Relaxed structures from a DFT study of these cases:
- the reaction Ni(THF)* + THF(g) → Ni(THF)2* at a top Ni atom (originally bonded to 5 Cl) on NiCl2(10-14)
- the reaction Ni(THF)2* + 2 Cl* → Ni vacancy + NiCl2(THF)2(g) at a top Ni atom (originally bonded to 5 Cl) on NiCl2(10-14)
- the reaction Ni* + 2 Cl* → Ni vacancy + NiCl2(g) at a top Ni atom (originally bonded to 5 Cl) on NiCl2(10-14)
- the reaction Ni* + 2 Cl* + 2 THF(g) → Ni vacancy + NiCl2(THF)2(g) at a top Ni atom (originally bonded to 5 Cl) on NiCl2(10-14)
- the etch reaction NiCl2(s) + 2 THF(g) → NiCl2(THF)2(g) of bulk NiCl2 (R-3m)
- a top Ni atom (originally bonded to 5 Cl) carrying 1 THF on NiCl2(10-14)
- a top Ni atom (originally bonded to 5 Cl) carrying 2 THF on NiCl2(10-14)

They can include metastable forms and reference structures, such as a clean host or a free molecule. Learned potentials proposed many of the starting structures, and made any amorphous part.

A slab (C8Cl48H16Ni24O2, net moment 48 μB), relaxed in r2SCAN+rVV10 with the first 18 atoms held:
98
Lattice="12.4831 0 0 -4.6805 11.5724 0 0 0 27.5" pbc="T T F"
Cl 9.55 1.821 6
Cl 6.689 3.749 6
Cl 3.828 5.678 6
Cl 0.968 7.607 6
Cl -1.893 9.536 6
Cl 7.73 11.464 6
Cl 4.924 1.132 6.312
Cl 2.064 3.06 6.312
Cl -0.797 4.989 6.312
Cl 8.825 6.918 6.312
Cl 5.965 8.847 6.312
Cl 3.104 10.775 6.312
Ni 7.295 1.563 6.384
Ni 4.435 3.492 6.384
Ni 1.574 5.42 6.384
Ni -1.287 7.349 6.384
Ni 8.336 9.278 6.384
Ni 5.475 11.207 6.384
Ni 4.86 1.037 8.712
Cl 7.218 1.449 8.703
Cl -0.34 2.578 8.738
Ni 1.999 2.966 8.71
Cl 4.362 3.376 8.696
Ni -0.856 4.901 8.727
Cl 1.503 5.316 8.701
Ni 8.77 6.824 8.726
Cl -1.359 7.247 8.703
Ni 5.906 8.766 8.717
Cl 8.263 9.167 8.706
Ni 3.046 10.69 8.718
Cl 5.402 11.098 8.703
Cl 2.509 0.626 8.75
Cl 9.281 4.51 8.755
Cl 6.411 6.441 8.751
Cl 3.552 8.356 8.758
Cl 0.693 10.277 8.761
Ni 2.458 0.573 11.137
Cl 4.81 0.967 11.102
Ni -0.415 2.5 11.135
Cl 1.976 2.893 11.079
Cl 6.852 4.047 11.107
Cl -0.903 4.857 11.123
Ni 6.366 6.368 11.131
Cl 8.713 6.739 11.131
Ni 3.505 8.296 11.14
Cl 5.851 8.693 11.12
Ni 0.65 10.224 11.145
Cl 2.998 10.612 11.112
Cl 0.111 0.133 11.207
Cl 9.78 2.131 11.152
Ni 9.241 4.375 11.155
Cl 3.992 5.954 11.176
Cl 1.142 7.879 11.195
Cl -1.706 9.797 11.199
Ni 6.742 3.885 13.391
Ni 0.055 0.153 13.532
Cl 7.366 1.68 13.469
Cl -0.283 2.454 13.47
Ni 3.931 5.851 13.486
Ni 1.079 7.799 13.505
Ni -1.787 9.735 13.511
Cl 2.46 0.503 13.57
Cl 6.267 6.268 13.559
Cl 3.447 8.219 13.576
Cl 0.604 10.148 13.587
Cl 9.039 4.368 13.667
Cl 4.508 3.644 13.898
Cl 1.681 5.61 13.934
Cl -1.171 7.546 13.956
Cl 8.447 9.512 13.953
Cl 5.675 11.537 14.324
Ni 9.482 2.126 14.486
H -0.865 4.595 14.935
H 3.078 11.474 15.428
H 5.709 1.075 15.851
H 7.242 3.362 15.915
C -1.267 4.408 15.931
O 10.696 3.041 15.969
H 1.002 2.877 16.102
H 10.381 5.084 16.112
O 8.441 1.693 16.231
H 11.684 1.258 16.301
C 7.695 0.44 16.37
C 6.289 0.856 16.75
C 11.556 2.218 16.799
C 7.65 2.787 16.757
H 0.573 5.195 16.751
C 0.349 3.019 16.966
C -0.185 4.45 16.992
H 3.512 11.44 17.157
H 5.773 0.083 17.321
H 8.32 3.427 17.331
C 6.535 2.135 17.551
H 5.657 2.778 17.615
H 11.043 2.057 17.754
H 0.893 2.743 17.87
H -0.61 4.683 17.973
H 6.871 1.901 18.564

A slab (C8Cl48H16Ni24O2, net moment 48 μB), relaxed in r2SCAN+rVV10 with the first 18 atoms held:
98
Lattice="12.4831 0 0 -4.6805 11.5724 0 0 0 27.5" pbc="T T F"
Cl 9.55 1.821 6
Cl 6.689 3.749 6
Cl 3.828 5.678 6
Cl 0.968 7.607 6
Cl -1.893 9.536 6
Cl 7.73 11.464 6
Cl 4.924 1.132 6.312
Cl 2.064 3.06 6.312
Cl -0.797 4.989 6.312
Cl 8.825 6.918 6.312
Cl 5.965 8.847 6.312
Cl 3.104 10.775 6.312
Ni 7.295 1.563 6.384
Ni 4.435 3.492 6.384
Ni 1.574 5.42 6.384
Ni -1.287 7.349 6.384
Ni 8.336 9.278 6.384
Ni 5.475 11.207 6.384
Ni 4.867 1.046 8.719
Cl 7.217 1.457 8.702
Ni 1.987 2.966 8.734
Cl 4.352 3.378 8.708
Cl 9.284 4.509 8.744
Ni -0.857 4.891 8.73
Cl 1.504 5.307 8.705
Cl 6.408 6.424 8.741
Ni 8.77 6.824 8.707
Cl -1.351 7.242 8.7
Ni 5.908 8.758 8.706
Cl 8.261 9.175 8.694
Ni 3.052 10.696 8.716
Cl 5.401 11.099 8.7
Cl 2.518 0.635 8.767
Cl -0.341 2.566 8.763
Cl 3.551 8.357 8.75
Cl 0.7 10.286 8.757
Ni 2.466 0.57 11.144
Cl 4.823 0.971 11.123
Cl 9.728 2.134 11.14
Cl 1.916 2.875 11.146
Cl -0.876 4.827 11.123
Ni 6.387 6.365 11.122
Cl 8.714 6.792 11.065
Ni 3.52 8.288 11.124
Cl 5.857 8.692 11.094
Ni 0.667 10.222 11.134
Cl 3.006 10.617 11.117
Cl 0.119 0.129 11.169
Ni -0.483 2.469 11.174
Cl 6.866 4.031 11.197
Ni 9.252 4.413 11.155
Cl 4.017 5.944 11.174
Cl 1.163 7.872 11.176
Cl -1.682 9.794 11.185
Ni 6.94 4.027 13.507
Cl 9.171 4.624 13.487
Ni 3.998 5.836 13.485
Ni 1.125 7.757 13.484
Ni -1.725 9.695 13.494
Ni -4.607 11.55 13.461
Cl 2.43 0.468 13.576
Cl 6.309 6.363 13.553
Cl 3.464 8.196 13.561
Cl 0.636 10.134 13.575
Cl -0.555 2.26 13.674
Cl 5.659 11.085 13.802
Cl 1.736 5.564 13.897
Cl -1.106 7.513 13.94
Cl 8.533 9.38 13.909
Cl 4.673 3.688 13.964
Cl 7.565 1.88 14.15
Ni 9.741 1.472 14.81
H 3.226 10.788 14.902
H -0.816 4.854 15.28
H 9.705 5.99 15.896
H 8.331 4.038 15.965
C 3.465 10.713 15.959
H 4.109 9.848 16.124
H -0.403 2.655 16.215
O 8.928 0.327 16.345
O 10.032 2.923 16.253
C -1.033 4.762 16.344
H 1.441 11.306 16.382
C -1.126 3.298 16.711
C 9.165 4.016 16.661
C 10.035 5.281 16.652
H -0.255 5.285 16.9
C 2.241 10.73 16.854
H 7.656 1.784 17.102
H 1.87 9.725 17.054
C 8.28 0.967 17.475
H 9.994 5.768 17.628
H 8.797 3.784 17.665
H -1.09 3.136 17.796
H 9.066 1.362 18.118
C 2.752 11.452 18.098
H 6.636 0.29 18.72
H 3.368 10.788 18.709

A slab (C8Cl48H16Ni24O2, net moment 48 μB), relaxed in r2SCAN+rVV10 with the first 18 atoms held:
98
Lattice="12.4831 0 0 -4.6805 11.5724 0 0 0 27.5" pbc="T T F"
Cl 9.55 1.821 6
Cl 6.689 3.749 6
Cl 3.828 5.678 6
Cl 0.968 7.607 6
Cl -1.893 9.536 6
Cl 7.73 11.464 6
Cl 4.924 1.132 6.312
Cl 2.064 3.06 6.312
Cl -0.797 4.989 6.312
Cl 8.825 6.918 6.312
Cl 5.965 8.847 6.312
Cl 3.104 10.775 6.312
Ni 7.295 1.563 6.384
Ni 4.435 3.492 6.384
Ni 1.574 5.42 6.384
Ni -1.287 7.349 6.384
Ni 8.336 9.278 6.384
Ni 5.475 11.207 6.384
Cl 2.513 0.627 8.747
Ni 4.862 1.04 8.711
Cl 7.219 1.452 8.702
Cl -0.342 2.579 8.744
Ni 1.999 2.967 8.709
Cl 4.363 3.379 8.696
Ni -0.858 4.9 8.73
Cl 1.501 5.317 8.701
Ni 8.769 6.822 8.727
Cl -1.361 7.246 8.704
Ni 5.906 8.767 8.717
Cl 8.263 9.166 8.706
Ni 3.048 10.692 8.718
Cl 5.403 11.1 8.703
Cl 9.28 4.507 8.76
Cl 6.411 6.44 8.752
Cl 3.553 8.358 8.759
Cl 0.696 10.278 8.761
Ni 2.464 0.576 11.133
Cl 4.815 0.969 11.101
Ni -0.411 2.503 11.143
Cl 1.982 2.896 11.074
Cl 6.85 4.043 11.111
Cl -0.905 4.858 11.126
Ni 6.364 6.368 11.13
Cl 8.71 6.738 11.132
Ni 3.506 8.3 11.14
Cl 5.852 8.695 11.12
Ni 0.653 10.226 11.143
Cl 3 10.616 11.114
Cl 0.12 0.137 11.199
Cl 9.78 2.131 11.177
Ni 9.238 4.374 11.162
Cl 3.99 5.958 11.174
Cl 1.145 7.882 11.195
Cl -1.701 9.798 11.195
Ni 6.726 3.891 13.394
Ni 0.071 0.156 13.521
Cl 7.32 1.679 13.519
Cl -0.245 2.456 13.474
Ni 3.923 5.86 13.484
Ni 1.076 7.801 13.504
Ni -1.784 9.733 13.507
Cl 2.474 0.501 13.566
Cl 6.262 6.272 13.558
Cl 3.446 8.224 13.577
Cl 0.605 10.148 13.587
Cl 9.023 4.36 13.672
Cl 4.49 3.654 13.884
Cl 1.675 5.614 13.936
Cl -1.174 7.544 13.953
Cl 8.452 9.514 13.95
Cl 5.674 11.523 14.242
Ni 9.456 2.087 14.485
H -0.888 4.577 14.94
H 2.924 11.44 15.416
C -1.29 4.383 15.935
O 10.673 3.016 15.964
H 5.705 1.8 16.056
H 0.982 2.85 16.098
H 7.534 3.37 16.084
H 10.359 5.057 16.123
H 11.663 1.231 16.278
O 8.504 1.546 16.256
C 7.922 0.212 16.401
C 11.534 2.186 16.786
C 7.587 2.538 16.791
H 0.552 5.162 16.759
H 4.029 11.135 16.779
C 6.272 1.811 16.989
C 0.327 2.985 16.961
C -0.207 4.417 16.996
H 1.299 11.214 17.178
C 6.745 0.4 17.34
H 11.021 2.014 17.739
H 8.011 2.904 17.731
H 5.661 2.27 17.766
H 0.868 2.703 17.864
H -0.631 4.644 17.978
H 7.069 0.351 18.383

A slab (C8Cl48H16Ni24O2, net moment 48 μB), relaxed in r2SCAN+rVV10 with the first 18 atoms held:
98
Lattice="12.4831 0 0 -4.6805 11.5724 0 0 0 27.5" pbc="T T F"
Cl 9.55 1.821 6
Cl 6.689 3.749 6
Cl 3.828 5.678 6
Cl 0.968 7.607 6
Cl -1.893 9.536 6
Cl 7.73 11.464 6
Cl 4.924 1.132 6.312
Cl 2.064 3.06 6.312
Cl -0.797 4.989 6.312
Cl 8.825 6.918 6.312
Cl 5.965 8.847 6.312
Cl 3.104 10.775 6.312
Ni 7.295 1.563 6.384
Ni 4.435 3.492 6.384
Ni 1.574 5.42 6.384
Ni -1.287 7.349 6.384
Ni 8.336 9.278 6.384
Ni 5.475 11.207 6.384
Ni 4.86 1.038 8.712
Cl 7.218 1.45 8.703
Cl -0.34 2.578 8.741
Ni 1.998 2.966 8.71
Cl 4.362 3.377 8.697
Ni -0.857 4.9 8.728
Cl 1.503 5.316 8.701
Ni 8.77 6.823 8.726
Cl -1.36 7.247 8.703
Ni 5.906 8.766 8.717
Cl 8.263 9.167 8.706
Ni 3.047 10.69 8.718
Cl 5.402 11.098 8.703
Cl 2.51 0.626 8.751
Cl 9.28 4.509 8.756
Cl 6.411 6.44 8.751
Cl 3.552 8.356 8.758
Cl 0.693 10.277 8.761
Ni 2.458 0.574 11.137
Cl 4.811 0.967 11.102
Ni -0.414 2.502 11.139
Cl 1.977 2.894 11.078
Cl 6.852 4.047 11.108
Cl -0.902 4.858 11.123
Ni 6.366 6.368 11.131
Cl 8.713 6.74 11.13
Ni 3.505 8.296 11.139
Cl 5.851 8.693 11.12
Ni 0.651 10.225 11.144
Cl 2.999 10.611 11.112
Cl 0.111 0.135 11.209
Cl 9.781 2.133 11.158
Ni 9.241 4.377 11.157
Cl 3.991 5.954 11.176
Cl 1.142 7.88 11.195
Cl -1.705 9.798 11.199
Ni 6.74 3.886 13.393
Ni 0.058 0.153 13.534
Cl 7.358 1.678 13.474
Cl -0.277 2.454 13.474
Ni 3.93 5.852 13.486
Ni 1.079 7.799 13.505
Ni -1.786 9.734 13.511
Cl 2.463 0.503 13.57
Cl 6.266 6.268 13.559
Cl 3.446 8.219 13.576
Cl 0.605 10.148 13.586
Cl 9.036 4.371 13.667
Cl 4.506 3.645 13.898
Cl 1.68 5.609 13.932
Cl -1.171 7.545 13.955
Cl 8.449 9.511 13.953
Cl 5.678 11.535 14.327
Ni 9.481 2.123 14.484
H -0.865 4.597 14.933
H 3.076 11.473 15.438
H 5.706 1.067 15.872
H 7.231 3.352 15.916
C -1.265 4.413 15.931
O 10.698 3.046 15.973
H 1.004 2.881 16.101
H 10.385 5.09 16.112
O 8.44 1.693 16.239
H 11.685 1.264 16.307
C 7.697 0.439 16.382
H 0.578 5.2 16.746
C 6.291 0.852 16.769
C 11.559 2.225 16.804
C 7.647 2.787 16.76
C 0.353 3.025 16.966
C -0.181 4.457 16.99
H 3.519 11.439 17.166
H 5.782 0.08 17.345
H 8.316 3.435 17.326
C 6.538 2.135 17.564
H 5.659 2.775 17.631
H 11.048 2.066 17.76
H 0.898 2.751 17.869
H -0.603 4.692 17.971
H 6.883 1.905 18.575

A molecule (C8Cl2H16NiO2, net moment 2 μB), relaxed in r2SCAN+rVV10:
29
C8Cl2H16NiO2
Ni 0.01 1.122 -0.049
Cl 1.174 1.899 1.621
Cl -1.145 1.744 -1.79
O -1.142 -0.268 0.857
C -1.978 0.241 1.928
C -3.23 0.716 1.215
C -3.398 -0.305 0.07
C -2.041 -1.015 -0.009
H -1.404 1.007 2.444
H -2.182 -0.593 2.608
H -4.092 0.753 1.881
H -3.065 1.714 0.807
H -3.628 0.199 -0.866
H -4.191 -1.021 0.284
H -2.084 -2.034 0.384
H -1.595 -1.016 -1
O 1.137 -0.37 -0.813
C 2.036 -1.033 0.12
C 3.398 -0.345 -0.039
C 3.235 0.541 -1.293
C 1.969 0.009 -1.939
H 2.07 -2.087 -0.17
H 1.597 -0.931 1.108
H 3.629 0.262 0.834
H 4.187 -1.086 -0.169
H 3.091 1.582 -1.002
H 4.09 0.486 -1.965
H 2.155 -0.897 -2.527
H 1.399 0.723 -2.529

A molecule (C8Cl2H16NiO2, net moment 2 μB), relaxed in r2SCAN+rVV10:
29
C8Cl2H16NiO2
Ni -0.694 1.513 -0.208
Cl -1.737 2.29 1.541
Cl -0.379 1.817 -2.344
O 1.159 1.319 0.492
C 1.368 0.859 1.864
C 2.674 0.082 1.826
C 3.401 0.698 0.63
C 2.264 0.897 -0.348
H 1.416 1.752 2.488
H 0.503 0.267 2.157
H 3.227 0.17 2.76
H 2.483 -0.977 1.641
H 3.839 1.661 0.899
H 4.187 0.059 0.228
H 2.411 1.673 -1.096
H 1.993 -0.038 -0.85
O -1.08 -0.49 -0.073
C -2.412 -0.845 0.388
C -3.247 -0.827 -0.88
C -2.262 -1.309 -1.97
C -0.898 -1.289 -1.275
H -2.694 -0.118 1.144
H -2.347 -1.848 0.823
H -4.13 -1.46 -0.796
H -3.577 0.192 -1.086
H -2.265 -0.632 -2.823
H -2.5 -2.312 -2.322
H -0.588 -2.286 -0.948
H -0.115 -0.817 -1.861

A molecule (C8Cl2H16NiO2), relaxed in r2SCAN+rVV10:
29
C8Cl2H16NiO2
Ni 0.021 -0.004 0.179
Cl 0.752 2.024 0.064
Cl -0.729 -2.027 0.122
O 1.76 -0.672 -0.035
C 2.274 -0.669 -1.398
C 3.769 -0.812 -1.215
C 4.013 0.035 0.036
C 2.82 -0.308 0.908
H 1.781 -1.494 -1.91
H 2.009 0.285 -1.86
H 4.035 -1.856 -1.036
H 4.32 -0.456 -2.085
H 4.957 -0.19 0.53
H 3.989 1.096 -0.218
H 2.984 -1.192 1.528
H 2.462 0.524 1.508
O -1.715 0.663 0.415
C -2.535 0.729 -0.788
C -3.945 0.85 -0.251
C -3.891 -0.064 0.976
C -2.525 0.242 1.56
H -2.173 1.585 -1.355
H -2.391 -0.196 -1.35
H -4.156 1.881 0.042
H -4.687 0.537 -0.984
H -4.692 0.127 1.689
H -3.933 -1.11 0.667
H -2.534 1.09 2.247
H -2.04 -0.619 2.014

A molecule (C8Cl2H16NiO2), relaxed in r2SCAN+rVV10:
29
C8Cl2H16NiO2
Ni -0.153 -0.203 -0.027
Cl 1.499 -0.646 -1.336
Cl -1.767 0.31 1.321
O 1.061 -0.141 1.402
C 1.257 1.103 2.148
C 1.238 0.685 3.606
C 1.738 -0.761 3.55
C 1.041 -1.281 2.31
H 2.223 1.497 1.826
H 0.453 1.784 1.879
H 1.863 1.33 4.223
H 0.215 0.714 3.984
H 2.822 -0.793 3.424
H 1.471 -1.338 4.434
H 1.553 -2.091 1.793
H 0 -1.544 2.504
O -1.425 -0.291 -1.426
C -1.317 -1.208 -2.554
C -0.882 -0.363 -3.757
C -0.944 1.093 -3.25
C -1.793 0.993 -1.999
H -2.314 -1.634 -2.686
H -0.608 -1.978 -2.272
H 0.129 -0.621 -4.067
H -1.558 -0.522 -4.598
H 0.055 1.438 -2.988
H -1.376 1.776 -3.981
H -2.864 0.944 -2.224
H -1.617 1.748 -1.238
